Relaxed point defects in Be2GeSiN4 (I-4)

Each is one defect in a periodic cell, named by the atoms that it adds and removes. Nearby atoms may have rearranged, and its site needn't be the most stable one. Unless it was free, the lattice is the bulk crystal's, which may come from another functional.

Zn in place of one Si atom (Be24Ge12N48Si11Zn, charge +3, atomic moments summing to 0.8 μB), loosely relaxed in r2SCAN:
96
Lattice="-6.1724 -6.1724 -4.1333 6.1724 -6.1724 -4.1333 4.1149 -4.1149 8.2666" pbc="T T T"
N -0.984 -11.352 -7.192
Be -0.019 -10.265 -6.234
N 3.06 -9.279 -5.26
N 1.068 -11.247 -5.215
N -1.121 -9.267 -5.249
Ge 0.014 -8.141 -4.272
Ge 0.186 -12.468 -4.196
Be 2.094 -10.245 -4.186
Ge 4.113 -8.227 -4.145
N 1.252 -9.121 -3.303
N 3.047 -11.274 -3.068
N 5.167 -9.308 -3.053
N -1.061 -7.164 -3.075
N -5.196 -7.142 -3.054
N 3.102 -7.1 -3.06
N -3.068 -5.203 -3.074
N 1.055 -5.229 -3.055
Be 2.234 -12.523 -2.163
Si 4.116 -10.303 -2.086
Zn -0.049 -9.382 -2.085
Be 6.207 -8.271 -2.1
Be 2.125 -8.158 -2.147
Si -4.123 -6.153 -2.092
Si -0.014 -6.189 -2.065
Si 4.137 -6.133 -2.07
Be -2.068 -4.117 -2.079
Be 2.001 -4.137 -2.07
N 0.156 -11.265 -1.981
Be -2.176 -8.174 -2.034
N 1.092 -11.52 -1.254
N 3.167 -13.378 -1.071
N 5.076 -11.34 -1.076
N 3.116 -9.224 -1.119
N 0.965 -7.25 -1.079
N -3.206 -7.195 -1.071
N -0.98 -5.124 -1.088
N 3.144 -5.109 -1.055
N 0.952 -3.13 -1.087
N 5.069 -7.183 -1.009
N -1.244 -8.979 -0.844
Be 3.88 -3.889 -0.247
Be 4.126 -12.355 -0.024
Ge 6.178 -10.292 -0.023
Ge 2.095 -10.219 0.025
Be 4.116 -8.218 0.027
Ge -2.056 -6.179 -0.013
Ge 2.033 -6.184 0.005
Be -0.017 -4.128 -0.008
Ge 2.011 -2.042 -0.017
Be -0.079 -8.167 0.097
N 3.084 -11.381 1.027
N 7.251 -11.369 1.037
N 5.104 -9.192 1.04
N 3.123 -3.154 1.04
N 5.105 -13.312 1.069
N 0.948 -9.22 1.054
N 3.093 -7.278 1.092
N 7.275 -7.347 1.091
N -1.016 -7.218 1.132
N 0.983 -5.096 1.065
Si 2.014 -12.319 2.023
Si 6.194 -12.335 2.024
Be 4.128 -10.262 2.017
Si 2.056 -4.138 2.031
Be -0.031 -10.312 2.068
Be 8.223 -10.294 2.066
Si -2.049 -8.266 2.069
Si 2.007 -8.258 2.074
Si 6.154 -8.284 2.072
Be -0.024 -6.161 2.081
Be 3.884 -6.421 2.295
N 1.054 -11.29 3.039
N 5.214 -11.216 2.951
N 2.997 -9.328 3.029
N 3.06 -5.193 3.007
N 1.105 -3.072 3.03
N -1.08 -9.319 3.05
N 7.133 -9.301 3.065
N 1.07 -7.181 3.051
N 5.153 -7.221 3.07
Be 2.021 -10.306 4.119
Be 6.186 -10.28 4.12
Ge -0.022 -8.232 4.126
Ge 8.231 -8.249 4.117
Be 2.029 -6.199 4.138
Be 2.085 -2.124 4.11
Ge 4.055 -8.317 4.158
Ge 4.072 -4.135 4.157
Be 5.964 -6.391 4.314
N 3.039 -7.164 5.189
N 7.145 -7.156 5.18
N 5.157 -5.237 5.194
N 3.023 -3.06 5.247
Si 4.074 -6.192 6.202
N 3.138 -5.114 7.185
Be 4.105 -4.119 8.249

Zn in place of one Si atom (Be46Ge23N92Si22Zn, charge -1, atomic moments summing to 0.8 μB), relaxed in r2SCAN:
184
Lattice="4.1149 -8.2298 -8.2666 10.2873 6.1724 4.1333 6.1724 -10.2873 4.1333" pbc="T T T"
N 5.106 -9.199 -7.182
Si 6.161 -8.228 -6.186
Be 4.111 -6.172 -6.183
Be 8.234 -6.175 -6.202
N 9.318 -11.291 -5.216
N 7.143 -9.29 -5.207
N 5.19 -7.172 -5.195
N 9.318 -7.174 -5.21
N 3.035 -5.17 -5.195
N 7.166 -5.172 -5.232
N 11.255 -5.175 -5.21
Be 10.285 -14.406 -4.132
Ge 8.232 -12.35 -4.14
Be 6.169 -10.288 -4.131
Be 10.289 -10.292 -4.14
Ge 8.231 -8.234 -4.131
Ge 12.345 -8.23 -4.135
Be 6.182 -6.155 -4.124
Be 10.283 -6.174 -4.133
Ge 4.14 -4.114 -4.113
Ge 8.229 -4.112 -4.134
Ge 12.338 -4.116 -4.13
Be 14.396 -2.057 -4.124
N 11.284 -15.374 -3.053
N 9.289 -13.434 -3.057
N 13.404 -13.431 -3.062
N 7.174 -11.266 -3.061
N 11.285 -11.256 -3.062
N 5.174 -9.328 -3.062
N 9.296 -9.324 -3.062
N 13.4 -9.315 -3.056
N 7.18 -7.153 -3.057
N 11.281 -7.148 -3.057
N 9.288 -5.201 -3.059
N 13.393 -5.203 -3.053
N 5.327 -5.089 -3.133
N 3.054 -3.019 -3.06
N 7.195 -2.999 -3.068
N 11.277 -3.028 -3.059
N 13.398 -1.085 -3.051
N 15.377 -7.145 -3.04
Si 8.236 -14.404 -2.055
Si 12.344 -14.398 -2.064
Be 10.293 -12.349 -2.07
Be 14.402 -12.344 -2.07
Si 8.242 -10.303 -2.071
Si 12.342 -10.287 -2.068
Si 16.461 -10.279 -2.078
Be 10.284 -8.234 -2.066
Be 14.398 -8.226 -2.064
Zn 4.116 -6.171 -2.064
Si 8.226 -6.174 -2.068
Si 12.338 -6.176 -2.064
Si 16.45 -6.174 -2.068
Be 6.192 -4.1 -2.093
Be 10.281 -4.115 -2.067
Be 14.396 -4.116 -2.064
Si 4.113 -2.062 -2.062
Si 12.341 -2.062 -2.063
Si 8.24 -2.047 -2.068
Be 6.19 -8.252 -2.043
N 11.374 -13.325 -1.094
N 15.489 -13.34 -1.079
N 9.211 -11.358 -1.078
N 13.318 -11.342 -1.081
N 17.425 -11.339 -1.078
N 7.289 -9.257 -1.07
N 11.371 -9.23 -1.075
N 15.487 -9.226 -1.079
N 9.2 -7.237 -1.078
N 13.307 -7.234 -1.071
N 17.429 -7.234 -1.081
N 7.268 -5.116 -1.071
N 11.362 -5.12 -1.077
N 15.483 -5.114 -1.073
N 5.093 -3.109 -1.076
N 9.199 -3.115 -1.077
N 13.31 -3.135 -1.089
N 3.141 -0.999 -1.071
N 7.264 -0.992 -1.074
N 11.352 -1 -1.093
N 5.198 -7.394 -1
N 3.023 -4.961 -0.999
Be 8.232 -12.348 0.004
Be 12.346 -12.341 -0.006
Be 16.458 -12.34 -0.003
Ge 6.173 -10.286 -0.001
Ge 10.288 -10.294 0.002
Ge 14.401 -10.284 -0.003
Ge 18.516 -10.286 0.001
Be 8.232 -8.237 0.006
Be 12.339 -8.231 0.003
Be 16.461 -8.229 -0.002
Ge 6.171 -6.201 -0.019
Ge 10.279 -6.178 0.003
Ge 14.395 -6.171 0
Be 4.101 -4.108 -0.009
Be 8.225 -4.121 -0.002
Be 12.338 -4.122 -0.004
Ge 2.05 -2.056 0.006
Ge 6.175 -2.058 -0.002
Ge 10.287 -2.062 0.003
Ge 14.379 -2.06 0.019
Be 4.111 -0.005 0.005
Be 8.233 0.002 0.001
Be 12.334 -0.008 0.011
N 13.182 -1.091 1.002
N 7.226 -11.373 1.08
N 11.347 -11.374 1.081
N 15.469 -11.36 1.074
N 9.23 -9.21 1.082
N 13.34 -9.201 1.077
N 17.46 -9.195 1.079
N 7.246 -7.265 1.093
N 11.341 -7.263 1.08
N 15.46 -7.257 1.074
N 5.114 -5.098 1.064
N 9.215 -5.1 1.082
N 13.336 -5.09 1.08
N 11.319 -3.176 1.069
N 3.11 -3.126 1.096
N 7.233 -3.146 1.076
N 5.115 -0.972 1.078
N 9.226 -0.972 1.076
N 3.115 0.965 1.085
N 7.233 0.972 1.077
N 11.333 0.98 1.079
Be 12.321 -2.08 2.047
Be 8.227 -10.292 2.073
Be 12.345 -10.291 2.068
Be 16.459 -10.279 2.063
Si 6.175 -8.234 2.069
Si 10.284 -8.235 2.071
Si 14.401 -8.228 2.064
Be 4.113 -6.175 2.052
Be 8.224 -6.184 2.071
Be 12.339 -6.173 2.067
Be 16.46 -6.172 2.066
Si 6.168 -4.126 2.055
Si 10.272 -4.129 2.07
Si 14.4 -4.113 2.066
Be 4.113 -2.055 2.071
Be 8.229 -2.06 2.064
Si 6.173 -0.001 2.066
Si 10.288 -0.001 2.067
Be 8.229 2.06 2.068
Be 12.324 2.08 2.094
N 7.142 -9.295 3.067
N 11.259 -9.292 3.06
N 15.372 -9.283 3.056
N 5.2 -7.173 3.056
N 9.315 -7.179 3.066
N 13.428 -7.17 3.055
N 17.543 -7.167 3.058
N 7.14 -5.179 3.056
N 11.252 -5.182 3.06
N 15.372 -5.176 3.056
N 9.31 -3.06 3.056
N 13.422 -3.068 3.057
N 7.145 -1.061 3.054
N 11.245 -1.061 3.063
N 9.311 1.061 3.056
N 11.225 3.081 3.071
Ge 8.227 -8.236 4.144
Ge 12.345 -8.231 4.133
Ge 16.458 -8.223 4.137
Be 10.285 -6.176 4.136
Be 14.399 -6.168 4.133
Ge 8.226 -4.117 4.131
Ge 12.337 -4.115 4.133
Be 10.285 -2.056 4.131
Be 14.414 -2.07 4.127
Ge 12.341 0.021 4.117
Be 10.279 2.059 4.14
N 11.287 -7.146 5.208
N 15.391 -7.136 5.21
N 13.399 -5.2 5.21
N 15.401 -3.052 5.232
N 11.28 -3.028 5.21
N 13.4 -1.08 5.197
Si 12.343 -6.172 6.2
Si 16.445 -6.16 6.204
Be 14.394 -4.114 6.207
N 15.472 -5.104 7.197

In in place of one Si atom (Be24Ge12InN48Si11, charge -1), relaxed in r2SCAN:
96
Lattice="-6.1724 -6.1724 -4.1333 6.1724 -6.1724 -4.1333 4.1149 -4.1149 8.2666" pbc="T T T"
Be 0.007 -10.283 -6.191
N 3.073 -9.286 -5.263
N 1.074 -11.279 -5.214
N -1.07 -9.296 -5.198
Be 2.089 -10.251 -4.176
Ge 0.037 -8.193 -4.17
Be 2.05 -14.388 -4.122
Ge 4.119 -8.234 -4.144
Be -6.166 -6.174 -4.135
Be -2.056 -6.182 -4.134
N 1.258 -9.152 -3.225
N 3.053 -11.257 -3.056
N 5.171 -9.332 -3.07
N -5.173 -7.146 -3.064
N -1.059 -7.149 -3.068
N 3.083 -7.115 -3.087
N -3.053 -5.207 -3.06
N 1.05 -5.209 -3.065
N 5.193 -5.195 -3.055
In -0.001 -10.288 -2.069
Si 4.108 -10.29 -2.067
Be 2.084 -8.201 -2.111
Be 6.168 -8.243 -2.089
Si -4.128 -6.16 -2.068
Si -0.003 -6.186 -2.071
Si 4.125 -6.173 -2.083
Be -2.043 -4.116 -2.083
Be 2.051 -4.137 -2.067
Be 2.092 -12.367 -2.023
Be -2.092 -8.205 -2.031
N 5.089 -11.335 -1.065
N 3.138 -9.237 -1.075
N 5.085 -7.275 -1.13
N -3.177 -7.202 -1.066
N 0.965 -7.241 -1.081
N -0.971 -5.125 -1.08
N 3.109 -5.132 -1.117
N 0.965 -3.122 -1.077
N 3.181 -13.361 -1.046
N 1.135 -11.543 -0.909
N -1.143 -9.035 -0.913
Ge 2.064 -14.395 0.014
Be 0.036 -12.376 0.043
Be 4.13 -12.345 0.02
Ge 2.091 -10.319 0.036
Ge 6.179 -10.271 -0.001
Be -0.04 -8.205 0.036
Be 4.106 -8.24 -0.018
Ge -2.062 -6.173 0.009
Ge 2.054 -6.188 -0.008
Ge 6.146 -6.208 -0.037
Be 4.087 -4.158 -0.037
Be -0.002 -4.126 -0.005
Ge 2.06 -2.064 -0.002
N 4.917 -5.26 0.912
N 5.13 -13.315 1.08
N 3.159 -11.379 1.127
N 7.247 -11.359 1.064
N -3.152 -9.19 1.127
N 0.986 -9.222 1.079
N 5.119 -9.182 1.069
N 3.084 -7.301 1.064
N -1 -7.222 1.124
N 7.229 -7.249 1.074
N 1.004 -5.09 1.075
N 3.117 -3.147 1.071
Be 4.086 -6.211 2.026
Si 2.073 -12.356 2.086
Si 6.192 -12.33 2.051
Be 0.001 -10.299 2.062
Be 4.136 -10.28 2.064
Be 8.225 -10.27 2.083
Si -2.051 -8.234 2.084
Si 2.039 -8.25 2.064
Si 6.175 -8.213 2.068
Be -0.003 -6.161 2.081
Si 2.066 -4.118 2.063
N 5.227 -11.242 3.013
N 1.093 -3.052 3.049
N 1.088 -11.292 3.057
N -1.072 -9.301 3.058
N 3.026 -9.293 3.057
N 7.144 -9.269 3.065
N 1.088 -7.173 3.059
N 5.199 -7.169 3.059
N 3.03 -5.174 3.059
Be 6.182 -10.274 4.121
Ge 0.005 -8.233 4.135
Ge 4.116 -8.232 4.125
Be 2.066 -6.169 4.126
Ge 4.078 -4.09 4.167
N 3.063 -7.145 5.202
N 5.17 -5.2 5.211
N 7.176 -7.179 5.262
Si 4.117 -6.173 6.196
N 3.149 -5.112 7.189

In in place of one Si atom (Be24Ge12InN48Si11, charge +1, atomic moments summing to 1.6 μB), relaxed in r2SCAN:
96
Lattice="-6.1724 -6.1724 -4.1333 6.1724 -6.1724 -4.1333 4.1149 -4.1149 8.2666" pbc="T T T"
Be 0.007 -10.28 -6.195
N 1.075 -11.281 -5.212
N -1.075 -9.291 -5.201
N 3.062 -9.279 -5.244
Be 2.093 -10.297 -4.172
Ge 0.004 -8.168 -4.18
Be 2.055 -14.397 -4.129
Ge 4.131 -8.231 -4.14
Be -6.162 -6.175 -4.136
N 1.266 -9.142 -3.242
N 3.052 -11.264 -3.056
N 5.174 -9.33 -3.069
N -5.176 -7.146 -3.063
N -1.062 -7.143 -3.06
N 3.076 -7.118 -3.085
N -3.053 -5.202 -3.059
N 1.057 -5.206 -3.058
N 5.192 -5.199 -3.052
In -0.004 -10.291 -2.059
Si 4.116 -10.294 -2.07
Be 6.178 -8.25 -2.091
Be 2.09 -8.191 -2.079
Si -4.124 -6.163 -2.077
Si -0.003 -6.176 -2.067
Si 4.133 -6.174 -2.078
Be -2.045 -4.129 -2.079
Be 2.04 -4.116 -2.066
Be 2.11 -12.39 -2.039
Be -2.109 -8.186 -2.04
N 5.088 -11.338 -1.066
N 3.134 -9.235 -1.083
N 5.082 -7.283 -1.123
N -3.179 -7.202 -1.065
N 0.97 -7.242 -1.083
N -0.971 -5.121 -1.077
N 3.123 -5.134 -1.098
N 0.97 -3.121 -1.079
N 3.182 -13.365 -1.048
N 1.142 -11.554 -0.926
N -1.14 -9.034 -0.932
Ge 6.175 -6.236 -0.053
Ge 2.071 -14.403 0.009
Be 4.133 -12.347 0.012
Ge 2.101 -10.302 0.039
Ge 6.179 -10.276 -0.003
Be -0.022 -8.193 0.043
Be 4.111 -8.24 -0.011
Ge -2.059 -6.177 0.004
Ge 2.047 -6.183 0.003
Be 0 -4.124 -0.005
Be 4.083 -4.105 -0.03
Ge 2.055 -2.057 -0.004
N 4.916 -5.274 0.895
N 1.009 -13.348 1.115
N 5.124 -13.318 1.084
N 3.156 -11.382 1.115
N 7.245 -11.362 1.068
N -3.147 -9.189 1.116
N 0.99 -9.216 1.071
N 5.117 -9.188 1.07
N 3.091 -7.297 1.06
N 7.232 -7.256 1.081
N -0.998 -7.229 1.114
N 1.001 -5.088 1.076
N 3.12 -3.141 1.071
Si 6.185 -12.332 2.049
Si 2.064 -12.346 2.079
Be -0.001 -10.298 2.066
Be 4.128 -10.265 2.062
Be 8.222 -10.282 2.082
Si -2.043 -8.238 2.082
Si 2.04 -8.245 2.075
Si 6.172 -8.224 2.07
Be 0 -6.161 2.082
Be 4.077 -6.218 2.055
Si 2.062 -4.115 2.062
N 5.223 -11.24 3.022
N 1.088 -11.288 3.055
N -1.07 -9.302 3.057
N 3.028 -9.295 3.058
N 7.146 -9.276 3.065
N 1.087 -7.171 3.06
N 5.195 -7.17 3.061
N 3.035 -5.176 3.053
N 1.094 -3.053 3.052
Be 2.05 -10.287 4.13
Be 6.181 -10.269 4.129
Ge 0.004 -8.232 4.134
Ge 4.109 -8.233 4.134
Be 2.059 -6.175 4.13
Be 6.176 -6.21 4.173
Ge 4.068 -4.103 4.172
N 3.056 -7.145 5.207
N 5.173 -5.201 5.203
Si 4.115 -6.175 6.198
N 3.149 -5.108 7.187

In in place of one Si atom (Be24Ge12InN48Si11, charge +3), loosely relaxed in r2SCAN:
96
Lattice="-6.1724 -6.1724 -4.1333 6.1724 -6.1724 -4.1333 4.1149 -4.1149 8.2666" pbc="T T T"
N -0.993 -11.342 -7.204
Be -0.004 -10.268 -6.226
N 3.065 -9.283 -5.289
N 1.069 -11.288 -5.225
N -1.076 -9.281 -5.222
Be 2.118 -10.248 -4.257
Ge 0.039 -8.129 -4.26
Ge 4.085 -8.242 -4.135
Be 6.156 -6.171 -4.128
N 1.314 -9.073 -3.293
N 3.032 -11.29 -3.087
N 5.143 -9.355 -3.08
N -3.018 -9.318 -3.061
N -5.184 -7.159 -3.071
N -1.034 -7.181 -3.051
N 3.064 -7.1 -3.101
N -3.058 -5.21 -3.069
N 1.067 -5.223 -3.062
In 0.016 -10.293 -2.501
Be 2.285 -12.581 -2.333
Be -2.274 -8.009 -2.327
Si 4.103 -10.313 -2.078
Be 6.149 -8.27 -2.123
Be 2.1 -8.16 -2.118
Si -4.142 -6.157 -2.096
Si 0.02 -6.188 -2.061
Si 4.111 -6.162 -2.118
Be 2.036 -4.151 -2.069
Be -2.055 -4.123 -2.095
N 5.055 -7.301 -1.179
N 3.142 -13.334 -1.117
N 5.083 -11.345 -1.083
N 3.109 -9.237 -1.109
N 0.978 -7.264 -1.065
N -3.134 -7.239 -1.115
N -0.958 -5.125 -1.093
N 3.104 -5.123 -1.138
N 0.964 -3.183 -1.035
N 0.41 -10.826 -0.463
N -0.42 -9.75 -0.46
Ge 6.134 -6.275 -0.129
Be 4.058 -4.16 -0.099
Ge 2.054 -14.391 -0.014
Be 4.123 -12.328 -0.019
Ge 6.175 -10.271 -0.019
Be 4.111 -8.225 -0.028
Ge -2.02 -6.185 -0.045
Ge 2.073 -6.177 -0.003
Be -0.001 -4.152 0.022
Ge 2.032 -2.075 -0.017
Ge 2.131 -10.144 0.136
Be 0.137 -8.185 0.137
N 4.875 -5.335 0.854
N 5.119 -9.16 1.043
N 0.991 -13.29 1.053
N 5.104 -13.293 1.067
N 3.113 -11.369 1.061
N 7.254 -11.34 1.055
N -3.106 -9.188 1.059
N -0.982 -7.28 1.053
N 3.094 -7.297 1.07
N 7.225 -7.232 1.059
N 1.021 -5.098 1.087
N 1.039 -9.162 1.27
Si 6.193 -12.319 2.02
Be 4.15 -10.234 2.043
Be 4.087 -6.237 2.03
Si 2.052 -12.342 2.064
Be 8.206 -10.286 2.083
Si -2.024 -8.249 2.068
Si 6.171 -8.215 2.066
Be 0.025 -6.151 2.087
Si 2.073 -4.115 2.067
Be -0.002 -10.292 2.184
Si 2.095 -8.167 2.171
N 5.231 -11.204 2.965
N 7.152 -9.263 3.037
N 3.059 -5.188 3.044
N 1.093 -3.053 3.034
N 1.096 -11.299 3.082
N -1.089 -9.283 3.085
N 3.06 -9.283 3.084
N 1.089 -7.124 3.108
N 5.207 -7.148 3.071
Be 2.05 -10.263 4.118
Be 6.19 -10.261 4.102
Be 2.074 -2.091 4.078
Ge -0.003 -8.209 4.15
Ge 4.132 -8.233 4.161
Be 2.048 -6.171 4.163
Be 6.041 -6.224 4.273
Ge 4.036 -4.266 4.276
N 3.052 -7.161 5.22
N 5.117 -5.263 5.402
Si 4.053 -6.254 6.306
N 3.117 -5.115 7.218

In in place of one Si atom (Be24Ge12InN48Si11, atomic moments summing to 0.8 μB), relaxed in r2SCAN:
96
Lattice="-6.1724 -6.1724 -4.1333 6.1724 -6.1724 -4.1333 4.1149 -4.1149 8.2666" pbc="T T T"
N -0.977 -11.366 -7.186
Be 0.008 -10.279 -6.19
N 3.07 -9.284 -5.258
N 1.074 -11.277 -5.21
N -1.07 -9.292 -5.194
Be 2.096 -10.258 -4.173
Ge 0.034 -8.181 -4.166
Be 2.054 -14.394 -4.127
Ge 4.121 -8.232 -4.145
Be -2.059 -6.178 -4.133
N 1.259 -9.156 -3.217
N 3.053 -11.259 -3.056
N 5.172 -9.328 -3.07
N -5.175 -7.144 -3.063
N -1.059 -7.146 -3.063
N 3.082 -7.113 -3.083
N -3.054 -5.204 -3.06
N 1.056 -5.208 -3.059
In -0.002 -10.283 -2.069
Si 4.114 -10.291 -2.07
Be 2.091 -8.189 -2.104
Be 6.174 -8.245 -2.09
Si -4.126 -6.159 -2.071
Si -0.004 -6.18 -2.068
Si 4.133 -6.173 -2.082
Be -2.046 -4.117 -2.081
Be 2.044 -4.126 -2.063
Be 2.104 -12.381 -2.039
Be -2.102 -8.192 -2.033
N 5.089 -11.336 -1.067
N 3.138 -9.234 -1.081
N 5.085 -7.276 -1.124
N -3.179 -7.201 -1.066
N 0.968 -7.242 -1.083
N -0.971 -5.121 -1.079
N 3.123 -5.132 -1.1
N 0.969 -3.12 -1.078
N 3.182 -13.362 -1.048
N 1.141 -11.563 -0.915
N -1.147 -9.044 -0.923
Ge 2.069 -14.401 0.01
Be 4.134 -12.345 0.014
Ge 2.097 -10.302 0.033
Ge 6.18 -10.274 -0.002
Be -0.031 -8.199 0.034
Be 4.109 -8.24 -0.012
Ge -2.062 -6.173 0.004
Ge 2.048 -6.188 -0.001
Ge 6.166 -6.223 -0.043
Be -0.002 -4.124 -0.006
Be 4.088 -4.122 -0.024
Ge 2.057 -2.058 -0.002
N 4.912 -5.282 0.917
N 1.011 -13.349 1.121
N 5.126 -13.315 1.082
N 3.155 -11.38 1.115
N 7.246 -11.36 1.064
N -3.152 -9.191 1.122
N 0.986 -9.221 1.072
N 5.118 -9.184 1.068
N 3.082 -7.303 1.064
N 7.233 -7.254 1.077
N -1 -7.227 1.115
N 1.001 -5.089 1.074
N 3.118 -3.143 1.073
Be 4.07 -6.225 2.04
Si 2.071 -12.349 2.086
Si 6.192 -12.331 2.05
Be -0.002 -10.301 2.061
Be 4.136 -10.272 2.064
Be 8.225 -10.275 2.081
Si 2.037 -8.25 2.071
Si -2.047 -8.237 2.078
Si 6.174 -8.221 2.069
Be -0.002 -6.162 2.08
Si 2.062 -4.117 2.063
N 5.224 -11.242 3.015
N 1.093 -3.052 3.049
N 1.088 -11.29 3.056
N -1.072 -9.301 3.055
N 3.026 -9.296 3.057
N 7.145 -9.272 3.066
N 1.084 -7.174 3.059
N 5.195 -7.173 3.06
N 3.028 -5.178 3.055
Be -2.049 -10.29 4.129
Be 6.184 -10.27 4.125
Ge 0.003 -8.233 4.135
Ge 4.111 -8.236 4.131
Be 2.061 -6.173 4.128
Be 6.177 -6.209 4.17
Ge 4.067 -4.098 4.168
N 3.06 -7.145 5.202
N 5.17 -5.202 5.205
Si 4.114 -6.174 6.196
N 3.15 -5.11 7.188

In in place of one Si atom (Be24Ge12InN48Si11, charge +2, atomic moments summing to 2.4 μB), loosely relaxed in r2SCAN:
96
Lattice="-6.1724 -6.1724 -4.1333 6.1724 -6.1724 -4.1333 4.1149 -4.1149 8.2666" pbc="T T T"
Be 0.009 -10.279 -6.2
N 1.077 -11.282 -5.214
N -1.072 -9.293 -5.204
N 3.058 -9.28 -5.242
Be 2.089 -10.3 -4.177
Ge 0.003 -8.165 -4.188
Ge 4.13 -8.23 -4.14
Be -6.164 -6.178 -4.136
N 1.254 -9.152 -3.228
N 3.046 -11.262 -3.055
N 5.173 -9.33 -3.069
N -1.058 -7.151 -3.055
N -5.177 -7.148 -3.064
N 3.073 -7.119 -3.086
N -3.053 -5.206 -3.057
N 1.06 -5.206 -3.06
N 5.194 -5.198 -3.054
Be 2.098 -12.379 -2.052
In 0.004 -10.289 -2.071
Si 4.119 -10.292 -2.072
Be 6.178 -8.251 -2.092
Be -2.102 -8.196 -2.059
Be 2.094 -8.19 -2.078
Si -4.125 -6.168 -2.081
Si 0.001 -6.176 -2.067
Si 4.132 -6.172 -2.084
Be -2.05 -4.133 -2.079
Be 2.033 -4.116 -2.067
N 5.088 -11.345 -1.076
N 3.136 -9.234 -1.086
N 5.079 -7.278 -1.124
N -3.173 -7.212 -1.061
N 0.975 -7.244 -1.082
N -0.97 -5.122 -1.078
N 3.126 -5.126 -1.104
N 0.974 -3.123 -1.079
N 3.174 -13.356 -1.05
N 1.132 -11.539 -0.904
N -1.141 -9.039 -0.901
Ge 6.176 -6.235 -0.059
Ge 2.069 -14.41 0.008
Be 4.135 -12.343 0.009
Ge 6.18 -10.278 -0.006
Be 0.018 -8.202 0.042
Be 4.114 -8.235 -0.011
Be 8.221 -8.229 0.004
Ge -2.063 -6.168 -0.002
Ge 2.054 -6.179 0
Be 0 -4.122 -0.006
Be 4.082 -4.104 -0.035
Ge 2.055 -2.056 -0.005
Ge 2.117 -10.284 0.053
N 4.924 -5.254 0.908
N 1.012 -13.342 1.108
N 5.122 -13.318 1.08
N 3.162 -11.382 1.115
N 7.245 -11.364 1.064
N -3.156 -9.187 1.116
N 0.994 -9.214 1.08
N 5.118 -9.188 1.066
N 3.098 -7.293 1.058
N -1.007 -7.24 1.099
N 7.23 -7.249 1.083
N 1.003 -5.089 1.073
N 3.125 -3.142 1.072
Si 6.184 -12.333 2.044
Si 2.067 -12.342 2.083
Be 0 -10.297 2.074
Be 4.13 -10.259 2.063
Be 8.215 -10.29 2.085
Si -2.051 -8.243 2.086
Si 2.05 -8.24 2.079
Si 6.17 -8.225 2.069
Be 0.014 -6.158 2.077
Be 4.079 -6.213 2.061
Si 2.06 -4.114 2.061
N 5.226 -11.239 3.02
N 1.094 -3.053 3.05
N 1.09 -11.287 3.056
N -1.074 -9.3 3.056
N 3.031 -9.296 3.058
N 7.147 -9.276 3.061
N 1.085 -7.172 3.055
N 5.194 -7.168 3.06
N 3.034 -5.178 3.051
Be 2.049 -10.288 4.132
Be 6.18 -10.271 4.131
Ge 0.004 -8.232 4.135
Ge 4.107 -8.234 4.137
Be 2.055 -6.178 4.131
Be 6.155 -6.207 4.178
Ge 4.05 -4.129 4.193
N 3.053 -7.146 5.208
N 5.172 -5.204 5.214
Si 4.109 -6.181 6.206
N 3.146 -5.108 7.186

Co in place of one Si atom (Be24CoGe12N48Si11, charge -1, atomic moments summing to 3.6 μB), loosely relaxed in r2SCAN:
96
Lattice="-6.1724 -6.1724 -4.1333 6.1724 -6.1724 -4.1333 4.1149 -4.1149 8.2666" pbc="T T T"
Be 0.003 -10.287 -6.194
N 1.083 -11.285 -5.215
N -1.078 -9.291 -5.207
N 3.053 -9.289 -5.241
Be 2.056 -14.398 -4.126
Be 2.071 -10.28 -4.149
Ge 0.02 -8.224 -4.139
Ge 4.114 -8.234 -4.139
Be -6.169 -6.174 -4.134
Be -2.052 -6.181 -4.134
N 1.164 -9.248 -3.155
N 3.057 -11.262 -3.057
N 5.173 -9.325 -3.064
N -5.172 -7.145 -3.062
N -1.061 -7.146 -3.061
N 3.065 -7.135 -3.073
N -3.054 -5.206 -3.059
N 1.054 -5.206 -3.062
N 5.183 -5.201 -3.057
Co 0 -10.289 -2.068
Si 4.109 -10.289 -2.067
Be 2.055 -8.238 -2.09
Be 6.172 -8.235 -2.075
Si -4.119 -6.172 -2.064
Si 0.001 -6.185 -2.069
Si 4.12 -6.177 -2.075
Be -2.049 -4.118 -2.075
Be 2.054 -4.126 -2.069
Be 2.054 -12.341 -2.044
Be -2.052 -8.234 -2.048
N 3.158 -13.349 -1.061
N 5.089 -11.34 -1.071
N 3.143 -9.23 -1.078
N 5.089 -7.253 -1.105
N -3.155 -7.223 -1.07
N 0.974 -7.236 -1.078
N -0.97 -5.122 -1.079
N 3.127 -5.123 -1.101
N 0.968 -3.119 -1.078
N 1.043 -11.449 -0.979
N -1.043 -9.127 -0.981
Ge 2.059 -14.398 0.008
Be 4.119 -12.342 0.009
Ge -2.063 -10.273 0.004
Ge 2.064 -10.303 0.004
Ge 6.176 -10.279 0
Be -0.009 -8.221 0.013
Be 4.113 -8.234 -0.012
Ge -2.057 -6.177 0.007
Ge 2.06 -6.179 -0.006
Ge 6.159 -6.18 -0.006
Be 0 -4.122 -0.003
Be 4.105 -4.128 -0.015
Ge 2.06 -2.062 -0.001
N 5.011 -5.161 0.979
N 1.001 -13.335 1.105
N 5.121 -13.316 1.077
N 3.138 -11.373 1.1
N 7.239 -11.368 1.069
N -3.132 -9.199 1.102
N 0.996 -9.209 1.08
N 5.117 -9.191 1.072
N 3.107 -7.276 1.069
N 7.234 -7.256 1.075
N -0.997 -7.241 1.104
N 1.003 -5.088 1.076
N 3.117 -3.143 1.074
Be 4.118 -6.17 2.044
Si 2.069 -12.348 2.073
Si 6.18 -12.338 2.061
Be 0.003 -10.292 2.062
Be 4.123 -10.285 2.064
Be 8.23 -10.28 2.072
Si -2.057 -8.232 2.076
Si 2.055 -8.238 2.062
Si 6.175 -8.219 2.066
Be 0.001 -6.166 2.074
Si 2.066 -4.117 2.065
N 5.211 -11.267 3.034
N 1.088 -11.289 3.057
N -1.079 -9.295 3.058
N 3.027 -9.291 3.057
N 7.144 -9.28 3.06
N 1.089 -7.172 3.057
N 5.198 -7.171 3.057
N 3.03 -5.177 3.057
N 1.091 -3.055 3.052
Be 6.174 -10.285 4.126
Ge 0.004 -8.231 4.134
Ge 4.117 -8.231 4.127
Be 2.065 -6.168 4.128
Be 6.182 -6.185 4.148
N 3.059 -7.146 5.204
N 5.172 -5.202 5.212
Si 4.115 -6.172 6.196
N 3.146 -5.114 7.19
